Relaxed point defects in La3Ag4Sn4 (Immm)

Each is one defect in a periodic cell, named by the atoms that it adds and removes. Nearby atoms may have rearranged, and its site needn't be the most stable one. Unless it was free, the lattice is the bulk crystal's, which may come from another functional.

One La vacancy (Ag20La14Sn20), relaxed in r2SCAN:
54
Lattice="9.5061 7.442 0 2.3765 11.163 7.8932 -2.3765 -11.163 7.8932" pbc="T T T"
La 4.753 3.721 2.075
Ag 2.398 1.417 2.655
Ag 7.108 6.025 2.655
Sn 0 0 3.405
Sn 4.78 0.01 3.408
Sn 4.727 7.432 3.408
Sn 2.383 3.72 4.48
Sn 7.123 3.722 4.48
Ag -0.028 -5.143 5.244
Ag -0.017 -2.285 5.24
Ag 4.729 -2.305 5.236
Ag 4.765 2.291 5.247
Ag 4.742 5.151 5.247
Ag 4.777 9.748 5.236
Ag 9.523 9.727 5.24
Ag 9.534 12.585 5.244
La 7.131 -0.085 5.832
La 2.382 -0.018 5.805
La 2.375 7.527 5.832
La 7.124 7.46 5.805
Sn -0.041 -8.885 7.893
Sn 0.005 -6.024 7.893
La 2.412 -3.72 7.893
Sn 4.797 -1.457 7.893
Sn -0.012 -1.428 7.893
Sn 4.738 1.4 7.893
La 2.391 3.743 7.893
La 7.115 3.699 7.893
Sn 4.768 6.042 7.893
Sn 4.709 8.899 7.893
Sn 9.518 8.87 7.893
La 7.094 11.162 7.893
Sn 9.501 13.466 7.893
Sn 9.547 16.327 7.893
La 7.131 -0.085 9.955
La 2.382 -0.018 9.981
La 2.375 7.527 9.955
La 7.124 7.46 9.981
Ag -0.028 -5.143 10.542
Ag -0.017 -2.285 10.547
Ag 4.765 2.291 10.539
Ag 4.742 5.151 10.539
Ag 9.523 9.727 10.547
Ag 9.534 12.585 10.542
Ag 4.729 -2.305 10.55
Ag 4.777 9.748 10.55
Sn 2.383 3.72 11.307
Sn 7.123 3.722 11.307
Sn 0 0 12.381
Sn 4.78 0.01 12.378
Sn 4.727 7.432 12.378
Ag 2.398 1.417 13.131
Ag 7.108 6.025 13.131
La 4.753 3.721 13.711
